Relaxed surfaces of Sc4SbTe3 (I4/mmm)

Miller indices refer to the conventional cell with roughly a = 5.9 Å, c = 11.8 Å. A slab's termination, or an adsorbate's site, needn't be the most stable one. Unless it was free, the lattice is the bulk crystal's, which may come from another functional.

A (001) slab with Sc2Te4 beyond the crystal's formula (Sb4Sc18Te16), relaxed in r2SCAN+rVV10:
38
Lattice="8.2831 0 0 0 8.2831 0 0 0 26.8199" pbc="T T F"
Te 2.039 2.046 7.408
Te 6.244 2.046 7.408
Te 2.039 6.238 7.408
Te 6.244 6.238 7.408
Sc 4.142 0 7.739
Sc 0 0 7.784
Sc 0 4.142 7.791
Sc 2.088 2.091 10.372
Sc 6.195 2.091 10.372
Te 4.142 4.142 10.423
Sc 2.088 6.193 10.372
Sc 6.195 6.193 10.372
Sb 4.142 0 10.484
Te 0 0 10.605
Sb 0 4.142 10.555
Sc 4.142 0 13.272
Te 2.071 2.07 13.41
Te 6.212 2.07 13.41
Sc 0 4.142 13.399
Sc 4.142 4.142 13.421
Te 2.071 6.213 13.41
Te 6.212 6.213 13.41
Sc 0 0 13.548
Te 4.142 0 16.215
Sb 0 0 16.336
Sb 4.142 4.142 16.265
Sc 2.054 2.091 16.448
Sc 6.229 2.091 16.448
Te 0 4.142 16.397
Sc 2.054 6.193 16.448
Sc 6.229 6.193 16.448
Sc 4.142 0 19.036
Sc 4.142 4.142 19.029
Sc 0 0 19.081
Te 2.102 2.046 19.412
Te 6.181 2.046 19.412
Te 2.102 6.238 19.412
Te 6.181 6.238 19.412

A (001) slab with Sc2Te2 beyond the crystal's formula (Sb2Sc10Te8), relaxed in r2SCAN+rVV10:
20
Lattice="5.857 0 0 0 5.857 0 0 0 26.8199" pbc="T T F"
Te 2.929 0 7.189
Te 0 2.929 7.189
Sc 2.929 2.929 7.738
Sc 0 0 7.804
Sc 2.929 0 10.189
Sc 0 2.929 10.189
Sb 2.929 2.929 10.491
Te 0 0 10.611
Sc 2.929 2.929 13.284
Te 2.929 0 13.41
Te 0 2.929 13.41
Sc 0 0 13.536
Te 2.929 2.929 16.209
Sb 0 0 16.329
Sc 2.929 0 16.631
Sc 0 2.929 16.631
Sc 2.929 2.929 19.015
Sc 0 0 19.082
Te 2.929 0 19.631
Te 0 2.929 19.631
